Relaxed structures: PtIn2 with Au on 1 of 7 Pt sites

The cell and atoms relaxed within their starting symmetry. The learned potential PET-MAD chose the sites of any additives.

The crystal (AuIn14Pt6), relaxed in r2SCAN:
{"group": "R-3", "cell": {"a": 12.03, "c": 11.11}, "sites": [["Au", "3a", 0, 0, 0], ["In", "6c", 0, 0, 0.2552], ["In", "18f", 0.048, 0.2426, 0.9158], ["In", "18f", 0.0482, 0.2379, 0.4168], ["Pt", "18f", 0.0474, 0.238, 0.6668]]}
